Relaxed surfaces of LaGdO2 (R-3m)

Miller indices refer to the conventional cell with roughly a = 3.5 Å, c = 17.7 Å. A slab's termination, or an adsorbate's site, needn't be the most stable one. Unless it was free, the lattice is the bulk crystal's, which may come from another functional.

A (0001) slab (8 Gd, 8 La and 16 O atoms), relaxed in r2SCAN with the first 16 atoms held:
32
Lattice="6.0753 0 0 0 7.0152 0 0 0 25.8352" pbc="T T F"
La 3.039 1.77 6.583
La 0.001 3.492 6.583
La 3.039 5.277 6.583
La 0.001 6.999 6.583
O 4.049 0.001 8.319
O 1.012 1.753 8.319
O 4.049 3.509 8.319
O 1.012 5.26 8.319
Gd 2.025 0 9.561
Gd 5.063 1.754 9.561
Gd 2.025 3.508 9.561
Gd 5.063 5.261 9.561
O 0 0 10.782
O 3.038 1.754 10.782
O 0 3.508 10.782
O 3.038 5.261 10.782
La 4.047 0 12.492
La 1.01 1.753 12.492
La 4.047 3.508 12.492
La 1.01 5.261 12.492
O 2.021 0 14.101
O 5.058 1.754 14.101
O 2.021 3.507 14.101
O 5.058 5.262 14.101
Gd 6.07 0.001 15.636
Gd 3.032 1.753 15.636
Gd 6.07 3.509 15.636
Gd 3.032 5.26 15.636
O 1.007 1.755 16.421
O 4.044 3.506 16.421
O 1.007 5.263 16.421
O 4.044 7.014 16.421

A (0001) slab with CO added as an adsorbate (1 C, 8 Gd, 8 La and 17 O atoms, net moment 0.2 μB), relaxed in r2SCAN with the first 16 atoms held:
34
Lattice="6.0753 0 0 0 7.0152 0 0 0 25.8352" pbc="T T F"
O 4.049 -0.001 6.86
O 1.011 1.754 6.86
O 4.049 3.507 6.86
O 1.011 5.262 6.86
Gd 6.074 0 7.644
Gd 3.036 1.754 7.644
Gd 6.074 3.508 7.644
Gd 3.036 5.261 7.644
O 2.024 0 9.177
O 5.061 1.754 9.177
O 2.024 3.508 9.177
O 5.061 5.261 9.177
La 4.05 0 10.782
La 1.013 1.754 10.782
La 4.05 3.508 10.782
La 1.013 5.261 10.782
O 3.034 1.752 12.494
O 0 3.506 12.493
O 3.034 5.271 12.495
O 0.007 7.009 12.496
Gd 2.03 0.013 13.749
Gd 5.06 1.732 13.712
Gd 2.027 3.513 13.723
Gd 5.062 5.263 13.713
O 1.014 1.755 14.943
O 1.011 5.287 14.907
O 4.065 0.017 14.976
O 4.037 3.458 14.96
La 6.059 3.475 16.702
La 3.065 5.304 16.742
La 2.875 1.948 16.903
La 0.106 6.783 16.963
C 1.123 5.034 18.174
O 1.814 3.849 18.292

A (0001) slab with CO added as an adsorbate (1 C, 8 Gd, 8 La and 17 O atoms, net moment 0.3 μB), relaxed in r2SCAN with the first 16 atoms held:
34
Lattice="6.0753 0 0 0 7.0152 0 0 0 25.8352" pbc="T T F"
O 4.049 -0.001 6.86
O 1.011 1.754 6.86
O 4.049 3.507 6.86
O 1.011 5.262 6.86
Gd 6.074 0 7.644
Gd 3.036 1.754 7.644
Gd 6.074 3.508 7.644
Gd 3.036 5.261 7.644
O 2.024 0 9.177
O 5.061 1.754 9.177
O 2.024 3.508 9.177
O 5.061 5.261 9.177
La 4.05 0 10.782
La 1.013 1.754 10.782
La 4.05 3.508 10.782
La 1.013 5.261 10.782
O 6.073 0 12.471
O 3.032 1.772 12.488
O 0.017 3.503 12.481
O 3.024 5.258 12.485
Gd 2.018 0.009 13.672
Gd 5.073 1.75 13.668
Gd 2.023 3.528 13.709
Gd 5.058 5.245 13.665
O 4.128 3.527 14.949
O 1.002 1.739 14.985
O 0.978 5.288 14.983
O 4.017 6.976 14.962
La 3.112 1.899 16.604
La 5.984 6.914 16.74
La 2.915 5.37 16.837
La 0.087 3.273 16.889
C 1.985 0.185 17.928
O 1.277 1.366 18.097

A (0001) slab (8 Gd, 8 La and 16 O atoms), relaxed in r2SCAN with the first 16 atoms held:
32
Lattice="6.0753 0 0 0 7.0152 0 0 0 25.8352" pbc="T T F"
O 4.049 -0.001 6.86
O 1.011 1.754 6.86
O 4.049 3.507 6.86
O 1.011 5.262 6.86
Gd 6.074 0 7.644
Gd 3.036 1.754 7.644
Gd 6.074 3.508 7.644
Gd 3.036 5.261 7.644
O 2.024 0 9.177
O 5.061 1.754 9.177
O 2.024 3.508 9.177
O 5.061 5.261 9.177
La 4.05 0 10.782
La 1.013 1.754 10.782
La 4.05 3.508 10.782
La 1.013 5.261 10.782
O 6.074 0.001 12.477
O 3.039 1.757 12.479
O 0.001 3.505 12.478
O 3.036 5.261 12.476
Gd 2.025 0.001 13.692
Gd 5.062 1.752 13.7
Gd 2.024 3.509 13.7
Gd 5.062 5.261 13.692
O 1.017 1.754 14.966
O 4.055 3.508 14.966
O 1.01 5.263 14.962
O 4.047 7.012 14.962
La 3.04 1.751 16.685
La 0 3.511 16.684
La 3.043 5.266 16.685
La 0.007 7.01 16.685
